Relaxed structures from a DFT study of these cases:
- bis(2,4-dimethylpentadienyl)ruthenium adsorbed on a full inhibitor layer of acetic acid (bound by AcOH + NH2* → C2H3O2* + NH3; 4.3 per nm²) on amorphous Si3N4 with 4.3 NH2 and 4.3 NH per nm²
- the reaction N-H* + Ru(dmpd)2 → N-Ru(dmpd)* + Hdmpd (Ru(dmpd)2 = bis(2,4-dimethylpentadienyl)ruthenium) at a full inhibitor layer of acetic acid (bound by AcOH + NH2* → C2H3O2* + NH3; 4.3 per nm²) on amorphous Si3N4 with 4.3 NH2 and 4.3 NH per nm²
- the reaction [C2H3O2]* + Ru(dmpd)2 → dmpd* + [C2H3O2]Ru(dmpd) (Ru(dmpd)2 = bis(2,4-dimethylpentadienyl)ruthenium) at a full inhibitor layer of acetic acid (bound by AcOH + NH2* → C2H3O2* + NH3; 4.3 per nm²) on amorphous Si3N4 with 4.3 NH2 and 4.3 NH per nm²
- bis(2,4-dimethylpentadienyl)ruthenium adsorbed on a full inhibitor layer of acetic acid (bound by AcOH + NH2* → C2H3O2* + NH3; 4.3 per nm²), less one molecule per cell, on amorphous Si3N4 with 4.3 NH2 and 4.3 NH per nm²
- the reaction N-H* + Ru(dmpd)2 → N-Ru(dmpd)* + Hdmpd (Ru(dmpd)2 = bis(2,4-dimethylpentadienyl)ruthenium) at a full inhibitor layer of acetic acid (bound by AcOH + NH2* → C2H3O2* + NH3; 4.3 per nm²), less one molecule per cell, on amorphous Si3N4 with 4.3 NH2 and 4.3 NH per nm²
- the reaction [C2H3O2]* + Ru(dmpd)2 → dmpd* + [C2H3O2]Ru(dmpd) (Ru(dmpd)2 = bis(2,4-dimethylpentadienyl)ruthenium) at a full inhibitor layer of acetic acid (bound by AcOH + NH2* → C2H3O2* + NH3; 4.3 per nm²), less one molecule per cell, on amorphous Si3N4 with 4.3 NH2 and 4.3 NH per nm²

They can include metastable forms and reference structures, such as a clean host or a free molecule. Learned potentials proposed many of the starting structures, and made any amorphous part.

A slab (C17H43N41O10RuSi31), relaxed in r2SCAN+rVV10 with the first 39 atoms held:
143
Lattice="10.7284 0 0 0.5929 10.8538 0 0 0 30" pbc="T T F"
H 2.188 4.547 6
H 5.754 2.33 6.18
H 10.494 4.261 6.169
H 3.997 7.335 6.398
H 6.981 8.052 6.417
H 3.483 2.948 6.589
H 6.258 10.457 6.727
H 5.228 4.859 6.786
Si 1.007 4.577 6.898
H 1.956 8.568 7.009
H 10.335 1.802 7.178
N 3.734 6.919 7.282
Si 5.192 1.868 7.478
N 3.711 2.662 7.536
N 8.811 6.255 7.483
H 2.967 10.382 7.474
N 5.474 0.144 7.553
H 8.732 0.884 7.606
H 11.187 8.916 7.608
N 0.959 6.191 7.706
Si 7.428 7.49 7.714
N 8.138 0.096 7.828
Si 4.791 5.75 7.882
Si 2.231 7.385 7.867
N 10.335 8.554 8.019
N 1.193 3.546 8.275
Si 10.277 6.88 8.401
N 3.258 10.443 8.433
Si 10.619 2.415 8.501
N 6.178 6.616 8.522
Si 6.697 0.455 8.707
N 6.376 2.136 8.839
Si 2.889 3.427 8.774
Si 9.291 9.658 8.783
Si 8.696 4.95 8.914
N 7.897 8.588 8.904
N 9.094 3.269 8.985
N 3.942 4.813 9.137
N 2.371 7.853 9.543
Si 2.264 0.796 9.618
N 0.542 1.152 9.581
Si 3.474 9.264 9.643
Si 7.486 3.038 9.838
N 9.794 5.959 9.785
N 7.274 4.749 9.894
N 3.1 2.258 9.981
N 4.974 8.636 10.007
Si 6.626 8.928 10.025
Si 6.412 6.206 10.215
N 7.114 10.531 10.346
N 9.655 10.514 10.304
Si 3.939 5.079 10.834
N 3.402 10.565 10.819
Si 10.53 0.25 10.903
Si 1.979 7.064 11.096
N 7.015 7.609 11.104
N 5.005 6.291 11.238
N 2.302 5.328 11.259
Si 10.036 5.742 11.446
N 7.759 2.48 11.469
Si 8.446 10.293 11.499
Si 3.675 2.443 11.6
N 4.675 3.783 11.634
Si 4.71 7.95 11.638
N 0.961 9.671 11.625
N 0.393 7.036 11.716
N 10.503 4.092 11.795
N 3.034 8.007 12.134
N 4.734 1.242 12.184
Si 9.411 2.747 12.248
N 10.455 1.348 12.296
Si 1.436 4.218 12.292
N 8.999 8.828 12.344
Si 4.338 10.705 12.29
Si 10.67 8.528 12.438
Si 6.434 1.691 12.516
N 2.201 2.684 12.504
N 8.749 6.031 12.538
Si 7.954 7.506 12.5
H 4.913 4.091 12.577
N 5.193 9.273 12.662
N 7.327 0.291 12.857
Si 2.114 9.349 12.883
Si 1.273 1.406 13.2
H 8.442 5.308 13.176
H 6.004 9.372 13.252
N 2.89 10.841 13.338
H 7.653 0.079 13.789
O 9.004 3.249 13.775
O 6.263 2.644 13.883
O 1.344 4.874 13.861
O 7.081 7.728 13.914
N 0.902 8.649 13.903
O 3.565 5.182 14.034
C 2.457 5.222 14.521
O 6.599 5.63 14.543
C 6.387 6.814 14.63
O 0.766 1.854 14.738
H 4.485 7.659 14.89
C 5.765 2.066 15.018
O 5.545 0.882 15.093
C 8.879 2.87 15.053
O 8.644 1.742 15.406
O 2.801 2.409 15.513
C 5.361 7.45 15.511
C 1.623 2.239 15.705
H 5.075 3.943 15.726
H 9.973 4.559 15.734
H 8.231 4.761 15.716
Ru 10.858 8.547 15.703
H 8.271 9.385 15.742
C 2.213 5.685 15.922
H 5.719 8.401 15.906
C 9.029 4.057 15.954
H 2.47 6.744 15.97
C 5.571 3.056 16.116
H 1.175 5.577 16.229
H 2.001 10.429 16.168
H 5.076 6.762 16.303
C 9.149 9.527 16.376
H 6.549 3.36 16.489
H 7.977 7.049 16.527
H 2.881 5.14 16.591
C 1.05 10.133 16.609
H 9.3 10.568 16.634
H 10.51 0.106 16.781
H 4.994 2.595 16.911
H 10.654 2.182 17.049
C 0.977 2.448 17.045
H 8.975 3.765 17
H 3.226 8.665 17.224
H 1.098 3.493 17.331
C 9.391 8.458 17.302
C 8.382 7.36 17.491
C 1.122 9.003 17.495
H 1.517 1.847 17.777
C 10.67 8.292 17.877
H 8.812 6.482 17.975
C 2.452 8.495 17.976
H 7.539 7.713 18.093
H 2.429 7.435 18.233
H 10.828 7.38 18.449
H 2.749 9.052 18.87

A slab (C22H54N42O8RuSi31), relaxed in r2SCAN+rVV10 with the first 39 atoms held:
158
Lattice="10.7284 0 0 0.5929 10.8538 0 0 0 30" pbc="T T F"
H 2.188 4.547 6
H 5.754 2.33 6.18
H 10.494 4.261 6.169
H 3.997 7.335 6.398
H 6.981 8.052 6.417
H 3.483 2.948 6.589
H 6.258 10.457 6.727
H 5.228 4.859 6.786
Si 1.007 4.577 6.898
H 1.956 8.568 7.009
H 10.335 1.802 7.178
N 3.734 6.919 7.282
Si 5.192 1.868 7.478
N 3.711 2.662 7.536
N 8.811 6.255 7.483
H 2.967 10.382 7.474
N 5.474 0.144 7.553
H 8.732 0.884 7.606
H 11.187 8.916 7.608
N 0.959 6.191 7.706
Si 7.428 7.49 7.714
N 8.138 0.096 7.828
Si 4.791 5.75 7.882
Si 2.231 7.385 7.867
N 10.335 8.554 8.019
N 1.193 3.546 8.275
Si 10.277 6.88 8.401
N 3.258 10.443 8.433
Si 10.619 2.415 8.501
N 6.178 6.616 8.522
Si 6.697 0.455 8.707
N 6.376 2.136 8.839
Si 2.889 3.427 8.774
Si 9.291 9.658 8.783
Si 8.696 4.95 8.914
N 7.897 8.588 8.904
N 9.094 3.269 8.985
N 3.942 4.813 9.137
N 2.371 7.853 9.543
Si 2.258 0.797 9.615
N 0.538 1.138 9.562
Si 3.479 9.262 9.637
Si 7.496 3.032 9.834
N 9.802 5.957 9.785
N 7.27 4.741 9.883
N 3.079 2.266 9.997
N 4.976 8.644 10.029
Si 6.636 8.919 10.034
Si 6.422 6.199 10.214
N 7.102 10.531 10.341
N 9.642 10.514 10.316
Si 3.932 5.092 10.827
N 3.408 10.563 10.812
Si 10.519 0.265 10.899
Si 1.959 7.074 11.106
N 7.039 7.591 11.084
N 5.009 6.291 11.235
N 2.305 5.345 11.281
N 7.765 2.462 11.455
Si 10.028 5.75 11.45
Si 8.423 10.325 11.512
Si 3.657 2.457 11.617
N 4.653 3.797 11.64
Si 4.7 7.941 11.638
N 0.953 9.683 11.626
N 11.1 7.06 11.74
N 10.523 4.113 11.82
N 3.031 7.994 12.148
N 4.732 1.263 12.202
N 10.473 1.361 12.265
Si 9.414 2.781 12.315
Si 1.443 4.238 12.323
Si 4.363 10.707 12.262
Si 10.631 8.566 12.44
N 8.948 8.854 12.38
Si 6.437 1.735 12.478
N 8.705 6.002 12.496
Si 7.93 7.489 12.507
N 2.218 2.703 12.57
H 4.897 4.109 12.577
N 5.264 9.284 12.612
N 7.373 0.383 12.883
Si 2.129 9.358 12.853
Si 1.261 1.393 13.198
H 8.604 5.323 13.25
N 2.923 10.838 13.322
H 5.545 9.146 13.574
H 7.814 10.704 13.727
O 6.269 2.789 13.784
N 9.014 3.285 13.906
O 1.327 4.958 13.857
O 6.935 7.512 13.867
N 0.863 8.78 13.878
O 3.522 5.109 14.308
H 9.829 3.559 14.447
H 8.49 2.64 14.481
C 2.365 5.328 14.613
H 0.939 8.086 14.606
O 0.721 1.829 14.695
H 9.054 0.033 14.845
C 5.977 2.338 15.02
C 7.363 7.236 15.121
O 5.768 1.168 15.257
H 3.357 2.403 15.275
O 8.523 7.035 15.385
H 5.195 4.168 15.739
H 5.38 6.686 15.686
H 9.596 9.377 15.75
C 1.319 2.384 15.78
C 9.378 10.444 15.81
H 2.826 0.865 15.919
C 1.958 6.018 15.879
H 0.894 6.243 15.895
C 2.721 1.942 16.037
C 5.963 3.444 16.024
H 6.925 3.962 15.997
H 2.56 6.919 16.008
H 8.307 10.59 15.967
C 6.228 7.237 16.098
H 5.905 8.271 16.257
O 0.718 3.197 16.432
H 1.081 9.812 16.557
H 2.168 5.35 16.717
C 9.562 0.277 16.895
H 3.04 2.266 17.025
H 5.772 3.049 17.018
H 6.547 6.815 17.047
C 0.74 10.64 17.176
H 7.929 1.5 17.486
H 10.028 7.311 17.497
C 8.989 1.331 17.658
H 9.547 2.228 17.882
H 6.784 10.338 17.872
H 2.63 9.076 18.125
H 8.142 8.469 18.244
H 3.607 10.551 18.191
C 0.917 0.073 18.335
H 0.85 7.414 18.364
C 10.498 7.311 18.482
C 2.714 10.06 18.592
H 10.319 6.334 18.942
C 6.862 10.641 18.918
H 6.223 0.875 18.965
H 0.247 2.042 19.028
Ru 10.177 10.529 18.973
C 8.663 8.92 19.086
C 0.517 1.036 19.315
C 9.967 8.408 19.366
H 5.988 10.256 19.453
C 8.112 10.13 19.586
H 2.873 9.927 19.662
H 1.062 0.983 20.253
H 1.073 8.637 20.422
C 10.769 8.975 20.396
C 8.174 0.083 20.571
H 7.769 1.085 20.677
H 10.358 9.175 21.375
H 9.118 10.519 21.502

A slab (C22H54N42O8RuSi31), relaxed in r2SCAN+rVV10 with the first 39 atoms held:
158
Lattice="10.7284 0 0 0.5929 10.8538 0 0 0 30" pbc="T T F"
H 2.188 4.547 6
H 5.754 2.33 6.18
H 10.494 4.261 6.169
H 3.997 7.335 6.398
H 6.981 8.052 6.417
H 3.483 2.948 6.589
H 6.258 10.457 6.727
H 5.228 4.859 6.786
Si 1.007 4.577 6.898
H 1.956 8.568 7.009
H 10.335 1.802 7.178
N 3.734 6.919 7.282
Si 5.192 1.868 7.478
N 3.711 2.662 7.536
N 8.811 6.255 7.483
H 2.967 10.382 7.474
N 5.474 0.144 7.553
H 8.732 0.884 7.606
H 11.187 8.916 7.608
N 0.959 6.191 7.706
Si 7.428 7.49 7.714
N 8.138 0.096 7.828
Si 4.791 5.75 7.882
Si 2.231 7.385 7.867
N 10.335 8.554 8.019
N 1.193 3.546 8.275
Si 10.277 6.88 8.401
N 3.258 10.443 8.433
Si 10.619 2.415 8.501
N 6.178 6.616 8.522
Si 6.697 0.455 8.707
N 6.376 2.136 8.839
Si 2.889 3.427 8.774
Si 9.291 9.658 8.783
Si 8.696 4.95 8.914
N 7.897 8.588 8.904
N 9.094 3.269 8.985
N 3.942 4.813 9.137
N 2.371 7.853 9.543
Si 2.259 0.796 9.615
N 0.539 1.146 9.573
Si 3.475 9.262 9.636
Si 7.488 3.033 9.842
N 9.802 5.959 9.785
N 7.274 4.743 9.892
N 3.091 2.26 9.986
N 4.973 8.642 10.016
Si 6.631 8.921 10.029
Si 6.419 6.2 10.212
N 7.109 10.528 10.338
N 9.653 10.517 10.312
Si 3.937 5.086 10.832
N 3.401 10.56 10.812
Si 10.522 0.273 10.912
Si 1.968 7.068 11.105
N 7.033 7.593 11.08
N 5.009 6.292 11.238
N 2.306 5.34 11.273
N 7.748 2.465 11.474
Si 10.037 5.75 11.45
Si 8.436 10.306 11.499
Si 3.674 2.452 11.602
N 4.672 3.791 11.635
Si 4.7 7.946 11.63
N 0.949 9.69 11.642
N 11.112 7.055 11.741
N 10.529 4.11 11.804
N 3.032 8 12.145
N 4.739 1.247 12.174
N 10.471 1.376 12.285
Si 9.407 2.796 12.309
Si 1.447 4.231 12.313
Si 4.354 10.706 12.264
Si 10.639 8.556 12.442
N 8.959 8.837 12.364
Si 6.441 1.69 12.492
N 2.225 2.695 12.537
N 8.736 6.026 12.518
Si 7.928 7.49 12.501
H 4.909 4.103 12.576
N 5.255 9.286 12.602
N 7.398 0.349 12.876
Si 2.129 9.358 12.864
Si 1.278 1.408 13.205
H 8.47 5.296 13.173
N 2.918 10.84 13.325
H 5.682 9.208 13.514
H 7.829 10.667 13.717
O 6.203 2.616 13.894
N 8.98 3.282 13.878
O 1.332 4.869 13.882
O 7.01 7.645 13.897
N 0.863 8.769 13.89
O 3.551 5.075 14.141
H 8.06 3.221 14.279
H 9.475 0.585 14.45
H 9.621 3.84 14.422
C 2.439 5.049 14.626
O 6.679 5.518 14.552
H 0.939 8.092 14.638
O 0.957 1.918 14.747
C 6.413 6.688 14.651
C 5.669 1.999 14.982
H 4.48 7.45 14.976
O 5.617 0.794 15.083
H 9.239 7.457 15.352
C 9.765 0.635 15.496
H 10.22 5.962 15.593
C 5.386 7.277 15.566
C 10.802 1.679 15.739
H 5.44 3.972 15.8
H 10.761 10.511 15.77
H 4.056 2.873 15.987
C 5.146 2.948 16.01
C 9.534 6.677 16.039
H 5.725 8.23 15.971
H 8.58 9.011 16.043
H 8.9 0.848 16.12
C 2.141 5.189 16.08
H 1.493 6.05 16.26
H 7.852 4.191 16.443
H 1.589 4.308 16.42
H 5.148 6.575 16.36
H 3.065 5.296 16.643
O 0.181 2.299 16.77
H 5.471 2.617 16.997
H 9.538 4.16 16.958
C 8.601 6.104 16.959
C 8.63 9.115 17.119
H 1.267 9.316 17.134
C 8.569 4.615 17.154
H 8.75 10.142 17.448
C 7.782 6.887 17.814
H 1.904 7.817 17.912
C 1.097 8.535 17.87
Ru 9.889 7.545 18.01
C 7.852 8.302 17.986
H 8.252 4.33 18.159
H 10.261 0.124 18.309
H 7.203 6.338 18.552
H 10.918 4.934 18.716
H 1.496 6.188 18.651
H 6.124 9.237 18.833
C 0.456 5.979 18.852
C 11.172 8.982 19.066
C 7.119 8.907 19.153
C 10.912 10.451 19.261
H 7.646 9.788 19.523
H 0.428 0.038 19.811
H 10.001 10.644 19.829
C 10.501 6.67 19.89
C 10.621 8.09 20.025
H 6.993 8.201 19.975
H 9.157 5.064 20.349
C 9.586 5.941 20.835
H 10.039 8.55 20.82
H 8.775 6.575 21.198
H 10.151 5.585 21.702

A slab (C22H54N42O8RuSi31), relaxed in r2SCAN+rVV10 with the first 39 atoms held:
158
Lattice="10.7284 0 0 0.5929 10.8538 0 0 0 30" pbc="T T F"
H 2.188 4.547 6
H 5.754 2.33 6.18
H 10.494 4.261 6.169
H 3.997 7.335 6.398
H 6.981 8.052 6.417
H 3.483 2.948 6.589
H 6.258 10.457 6.727
H 5.228 4.859 6.786
Si 1.007 4.577 6.898
H 1.956 8.568 7.009
H 10.335 1.802 7.178
N 3.734 6.919 7.282
Si 5.192 1.868 7.478
N 3.711 2.662 7.536
N 8.811 6.255 7.483
H 2.967 10.382 7.474
N 5.474 0.144 7.553
H 8.732 0.884 7.606
H 11.187 8.916 7.608
N 0.959 6.191 7.706
Si 7.428 7.49 7.714
N 8.138 0.096 7.828
Si 4.791 5.75 7.882
Si 2.231 7.385 7.867
N 10.335 8.554 8.019
N 1.193 3.546 8.275
Si 10.277 6.88 8.401
N 3.258 10.443 8.433
Si 10.619 2.415 8.501
N 6.178 6.616 8.522
Si 6.697 0.455 8.707
N 6.376 2.136 8.839
Si 2.889 3.427 8.774
Si 9.291 9.658 8.783
Si 8.696 4.95 8.914
N 7.897 8.588 8.904
N 9.094 3.269 8.985
N 3.942 4.813 9.137
N 2.371 7.853 9.543
Si 2.258 0.796 9.616
N 0.538 1.145 9.574
Si 3.476 9.263 9.636
Si 7.488 3.033 9.841
N 9.801 5.959 9.785
N 7.274 4.742 9.893
N 3.089 2.26 9.986
N 4.974 8.643 10.019
Si 6.632 8.92 10.03
Si 6.421 6.201 10.213
N 7.11 10.528 10.339
N 9.652 10.516 10.314
Si 3.938 5.087 10.831
N 3.399 10.559 10.814
Si 10.521 0.274 10.914
Si 1.969 7.068 11.104
N 7.038 7.592 11.08
N 5.011 6.293 11.239
N 2.308 5.34 11.272
Si 10.037 5.75 11.449
N 7.747 2.462 11.472
Si 8.435 10.306 11.501
Si 3.672 2.452 11.601
N 4.672 3.792 11.634
Si 4.701 7.946 11.632
N 0.947 9.691 11.645
N 11.112 7.054 11.738
N 10.53 4.109 11.798
N 3.033 7.999 12.143
N 4.738 1.248 12.169
N 10.469 1.377 12.286
Si 9.406 2.796 12.305
Si 1.447 4.231 12.309
Si 4.354 10.708 12.266
Si 10.639 8.553 12.442
N 8.958 8.837 12.371
Si 6.439 1.691 12.492
N 2.225 2.696 12.538
N 8.739 6.026 12.521
Si 7.928 7.488 12.505
H 4.909 4.103 12.575
N 5.255 9.287 12.606
N 7.395 0.349 12.88
Si 2.131 9.357 12.86
Si 1.276 1.411 13.208
H 8.484 5.295 13.181
N 2.915 10.841 13.326
H 5.652 9.199 13.53
H 7.812 10.656 13.711
O 6.215 2.62 13.892
N 8.972 3.293 13.867
O 1.332 4.874 13.88
O 7.002 7.633 13.897
N 0.871 8.756 13.887
O 3.549 5.085 14.146
H 8.05 3.238 14.264
H 9.636 3.791 14.44
H 9.295 0.78 14.568
C 2.435 5.047 14.628
O 6.749 5.513 14.616
H 0.959 8.069 14.623
O 0.945 1.936 14.742
C 6.463 6.679 14.698
C 5.674 2.016 14.985
O 5.533 0.816 15.056
H 4.54 7.443 15.091
H 10.905 10.463 15.372
C 9.821 0.578 15.501
H 10.276 6.321 15.531
H 9.191 7.76 15.453
H 4.871 3.88 15.621
C 5.467 7.269 15.646
C 0.1 1.643 15.756
H 5.821 8.224 16.036
C 5.31 2.985 16.059
C 2.137 5.162 16.083
C 9.566 6.951 16.06
H 9.122 0.534 16.33
H 8.177 4.302 16.339
H 1.449 5.988 16.277
H 8.411 9.173 16.26
H 1.634 4.247 16.412
H 5.264 6.569 16.452
H 6.223 3.297 16.572
H 3.055 5.308 16.646
O 0.211 2.253 16.793
H 4.643 2.503 16.769
H 9.863 4.417 16.828
C 8.731 6.243 16.976
C 8.855 4.75 17.07
H 1.164 9.649 17.194
C 8.509 9.221 17.336
H 8.551 10.237 17.72
C 7.889 6.891 17.919
H 1.904 8.145 17.868
C 1.072 8.833 17.903
H 8.597 4.363 18.058
Ru 9.936 7.714 18.078
C 7.846 8.293 18.184
H 10.127 0.335 18.474
H 0.428 5.152 18.649
H 7.393 6.243 18.639
H 1.653 6.486 18.582
C 0.634 6.207 18.808
C 11.178 9.19 19.139
H 6.096 9.03 19.175
C 7.127 8.758 19.422
C 10.843 10.633 19.402
H 7.605 9.651 19.827
H 0.357 0.245 19.933
C 10.682 6.814 19.899
H 9.948 10.751 20.015
C 10.716 8.231 20.082
H 7.1 7.991 20.197
H 9.446 5.119 20.348
C 9.86 5.991 20.855
H 10.141 8.626 20.917
H 9.043 6.563 21.296
H 10.494 5.621 21.667

A slab (C8H32N42O8Si31), relaxed in r2SCAN+rVV10 with the first 39 atoms held:
121
Lattice="10.7284 0 0 0.5929 10.8538 0 0 0 25" pbc="T T F"
H 2.188 4.547 6
H 5.754 2.33 6.18
H 10.494 4.261 6.169
H 3.997 7.335 6.398
H 6.981 8.052 6.418
H 3.483 2.948 6.589
H 6.258 10.457 6.727
H 5.228 4.859 6.786
Si 1.007 4.577 6.898
H 1.956 8.568 7.009
H 10.335 1.802 7.179
N 3.734 6.919 7.282
Si 5.192 1.868 7.478
N 3.711 2.662 7.536
N 8.811 6.255 7.483
H 2.967 10.382 7.474
N 5.474 0.144 7.553
H 8.732 0.884 7.606
H 11.187 8.916 7.608
N 0.959 6.191 7.706
Si 7.428 7.49 7.714
N 8.138 0.096 7.828
Si 4.791 5.75 7.882
Si 2.231 7.385 7.867
N 10.335 8.554 8.019
N 1.193 3.546 8.275
Si 10.277 6.88 8.401
N 3.258 10.443 8.433
Si 10.619 2.415 8.501
N 6.178 6.616 8.522
Si 6.697 0.455 8.707
N 6.376 2.136 8.839
Si 2.889 3.427 8.774
Si 9.291 9.658 8.783
Si 8.696 4.95 8.914
N 7.897 8.588 8.904
N 9.094 3.269 8.985
N 3.942 4.813 9.137
N 2.371 7.853 9.543
Si 2.258 0.796 9.617
N 0.538 1.146 9.573
Si 3.478 9.263 9.638
Si 7.49 3.032 9.841
N 9.798 5.961 9.782
N 7.273 4.742 9.89
N 3.088 2.261 9.987
N 4.976 8.642 10.024
Si 6.635 8.92 10.033
Si 6.422 6.2 10.214
N 7.107 10.53 10.339
N 9.649 10.521 10.314
Si 3.939 5.085 10.831
N 3.401 10.56 10.816
Si 10.519 0.279 10.913
Si 1.971 7.065 11.103
N 7.037 7.592 11.084
N 5.012 6.289 11.241
N 2.311 5.338 11.278
Si 10.038 5.745 11.443
N 7.75 2.462 11.47
Si 8.431 10.316 11.504
Si 3.666 2.449 11.605
N 4.665 3.79 11.639
Si 4.705 7.944 11.635
N 0.948 9.695 11.639
N 11.111 7.054 11.726
N 10.529 4.104 11.787
N 3.034 7.995 12.143
N 4.736 1.25 12.179
N 10.468 1.373 12.289
Si 9.405 2.794 12.312
Si 1.443 4.224 12.306
Si 4.354 10.707 12.271
Si 10.639 8.554 12.427
N 8.958 8.844 12.366
Si 6.436 1.704 12.495
N 2.222 2.694 12.542
N 8.734 6.018 12.509
Si 7.935 7.488 12.505
H 4.888 4.096 12.585
N 5.258 9.285 12.612
N 7.388 0.358 12.885
Si 2.13 9.355 12.854
Si 1.271 1.409 13.218
H 8.572 5.34 13.249
N 2.912 10.837 13.329
H 5.608 9.175 13.553
H 7.801 10.66 13.712
O 6.232 2.682 13.862
N 8.992 3.273 13.883
O 1.293 4.892 13.86
O 6.998 7.596 13.892
N 0.873 8.734 13.877
H 8.064 3.262 14.27
O 3.494 5.046 14.267
H 9.653 3.774 14.457
H 1.003 7.974 14.529
H 9.385 0.534 14.66
O 0.923 1.948 14.738
C 2.345 5.091 14.664
C 6.746 6.715 14.893
C 5.768 2.106 15.007
O 7.349 5.683 15.037
O 5.569 0.916 15.091
H 4.694 7.064 15.199
C 9.896 0.544 15.626
H 11.12 10.508 15.649
C 10.736 1.77 15.727
H 4.853 3.859 15.751
C 5.624 7.188 15.762
H 5.738 8.245 16.006
C 5.561 3.101 16.095
C 1.939 5.34 16.079
H 1.173 6.115 16.128
H 6.498 3.627 16.292
H 9.174 0.524 16.438
H 1.473 4.426 16.464
O 10.677 2.585 16.611
H 2.799 5.614 16.685
H 5.571 6.586 16.665
H 5.199 2.602 16.988

A slab (C8H32N42O8Si31), relaxed in r2SCAN+rVV10 with the first 39 atoms held:
121
Lattice="10.7284 0 0 0.5929 10.8538 0 0 0 25" pbc="T T F"
H 2.188 4.547 6
H 5.754 2.33 6.18
H 10.494 4.261 6.169
H 3.997 7.335 6.398
H 6.981 8.052 6.418
H 3.483 2.948 6.589
H 6.258 10.457 6.727
H 5.228 4.859 6.786
Si 1.007 4.577 6.898
H 1.956 8.568 7.009
H 10.335 1.802 7.179
N 3.734 6.919 7.282
Si 5.192 1.868 7.478
N 3.711 2.662 7.536
N 8.811 6.255 7.483
H 2.967 10.382 7.474
N 5.474 0.144 7.553
H 8.732 0.884 7.606
H 11.187 8.916 7.608
N 0.959 6.191 7.706
Si 7.428 7.49 7.714
N 8.138 0.096 7.828
Si 4.791 5.75 7.882
Si 2.231 7.385 7.867
N 10.335 8.554 8.019
N 1.193 3.546 8.275
Si 10.277 6.88 8.401
N 3.258 10.443 8.433
Si 10.619 2.415 8.501
N 6.178 6.616 8.522
Si 6.697 0.455 8.707
N 6.376 2.136 8.839
Si 2.889 3.427 8.774
Si 9.291 9.658 8.783
Si 8.696 4.95 8.914
N 7.897 8.588 8.904
N 9.094 3.269 8.985
N 3.942 4.813 9.137
N 2.371 7.853 9.543
Si 2.258 0.795 9.615
N 0.538 1.14 9.564
Si 3.483 9.26 9.633
Si 7.491 3.034 9.841
N 9.798 5.962 9.786
N 7.271 4.742 9.884
N 3.078 2.265 9.994
N 4.979 8.636 10.023
Si 6.638 8.917 10.035
Si 6.422 6.198 10.213
N 7.106 10.529 10.341
N 9.645 10.52 10.315
Si 3.934 5.091 10.829
N 3.412 10.557 10.808
Si 10.518 0.276 10.905
Si 1.966 7.069 11.103
N 7.05 7.583 11.08
N 5.013 6.29 11.241
N 2.306 5.341 11.279
Si 10.041 5.739 11.445
N 7.749 2.478 11.474
Si 8.427 10.314 11.511
Si 3.665 2.454 11.609
N 4.658 3.797 11.637
Si 4.698 7.941 11.635
N 0.955 9.69 11.622
N 11.11 7.056 11.739
N 10.527 4.097 11.794
N 3.032 7.996 12.144
N 4.742 1.256 12.172
N 10.482 1.371 12.276
Si 9.4 2.772 12.331
Si 1.438 4.228 12.314
Si 4.373 10.706 12.255
Si 10.641 8.565 12.429
N 8.961 8.844 12.369
Si 6.441 1.714 12.498
N 8.725 6.001 12.506
Si 7.943 7.483 12.5
N 2.228 2.702 12.569
H 4.899 4.105 12.576
N 5.263 9.28 12.604
Si 2.135 9.364 12.843
N 7.362 0.349 12.878
Si 1.274 1.393 13.197
H 8.692 5.422 13.34
N 2.931 10.841 13.311
H 5.66 9.182 13.527
O 6.207 2.727 13.836
H 7.943 10.735 13.77
N 8.963 3.115 13.928
O 1.289 4.94 13.852
O 7.007 7.582 13.893
N 0.868 8.786 13.878
H 8.067 3.484 14.195
O 3.48 5.209 14.238
H 9.678 3.259 14.625
C 2.322 5.33 14.595
H 0.979 8.072 14.583
O 0.773 1.831 14.708
C 6.862 6.745 14.945
C 5.713 2.204 14.983
O 5.49 1.019 15.109
O 7.557 5.775 15.129
H 4.801 6.945 15.281
H 4.79 3.988 15.648
C 5.727 7.167 15.821
H 3.101 0.752 15.85
C 1.33 1.932 15.938
C 1.914 5.902 15.918
H 0.878 6.233 15.912
C 5.491 3.241 16.03
H 5.764 8.24 16.013
H 2.233 10.684 16.138
H 6.427 3.769 16.226
H 2.59 6.706 16.205
C 2.148 0.762 16.386
O 1.112 2.909 16.606
H 1.989 5.1 16.656
H 5.74 6.606 16.751
H 5.11 2.78 16.936
H 2.33 0.841 17.454
